Relaxed crystal structures

GdY(PO4)2 (I-4m2), relaxed in r2SCAN:
{"group": "I-4m2", "cell": {"a": 6.947, "c": 6.063}, "sites": [["Gd", "2a", 0, 0, 0], ["Y", "2c", 0, 0.5, 0.25], ["P", "2b", 0, 0, 0.5], ["P", "2d", 0, 0.5, 0.75], ["O", "8i", 0.1749, 0, 0.6568], ["O", "8i", 0.3271, 0, 0.0908]]}
